Relaxed structures from a DFT study of the gas-phase reaction Hf(N(CH3)2)3Cp + cyclo[CH2SiH2CH2SiH2] → Hf(CH2SiH2CH2SiH2N(CH3)2)(N(CH3)2)2Cp; second reactant: a molecular model of a carbosilane ring of two Si, surface modeled: a low-k organosilicate

They can include metastable forms and fragments. Learned potentials proposed many of the starting structures.

A free molecule (13 C, 31 H, 1 Hf, 3 N and 2 Si atoms, singlet), relaxed in ωB97X-D3(BJ):
50
pbc="F F F"
Hf -0.291 1.02 -1.053
C 1.509 -0.148 -0.351
H 1.167 -1.19 -0.213
H 2.253 -0.16 -1.169
Si 2.337 0.398 1.205
H 2.762 1.829 1.097
H 3.6 -0.354 1.492
C 1.215 0.211 2.691
H 1.623 0.795 3.533
H 0.238 0.644 2.427
Si 1.047 -1.556 3.27
H -0.248 -1.719 3.993
H 2.188 -1.819 4.192
N 1.084 -2.788 2.069
C 2.329 -3.304 1.534
H 3.182 -2.924 2.114
H 2.349 -4.409 1.582
H 2.486 -3.009 0.479
C -0.098 -3.316 1.424
H -0.164 -3.024 0.357
H -1.006 -2.959 1.93
H -0.107 -4.422 1.461
C -1.944 -0.178 0.948
H -3.038 -0.322 0.858
H -1.66 -0.404 1.992
H -1.464 -0.941 0.309
N -1.538 1.164 0.549
C -2.124 2.174 1.398
H -1.798 3.178 1.097
H -3.231 2.148 1.359
H -1.834 2.031 2.458
C -2.615 -0.619 -2.456
H -3.193 -0.179 -1.628
H -2.781 -1.715 -2.44
H -3.049 -0.238 -3.403
N -1.215 -0.284 -2.332
C -0.415 -0.798 -3.425
H -0.447 -1.905 -3.474
H -0.745 -0.409 -4.41
H 0.646 -0.521 -3.297
C -0.469 2.859 -2.74
H -1.166 2.712 -3.564
C 0.893 2.468 -2.717
H 1.431 1.975 -3.527
C 1.437 2.829 -1.456
H 2.458 2.655 -1.123
C 0.41 3.435 -0.696
H 0.508 3.802 0.327
C -0.771 3.449 -1.486
H -1.743 3.84 -1.186
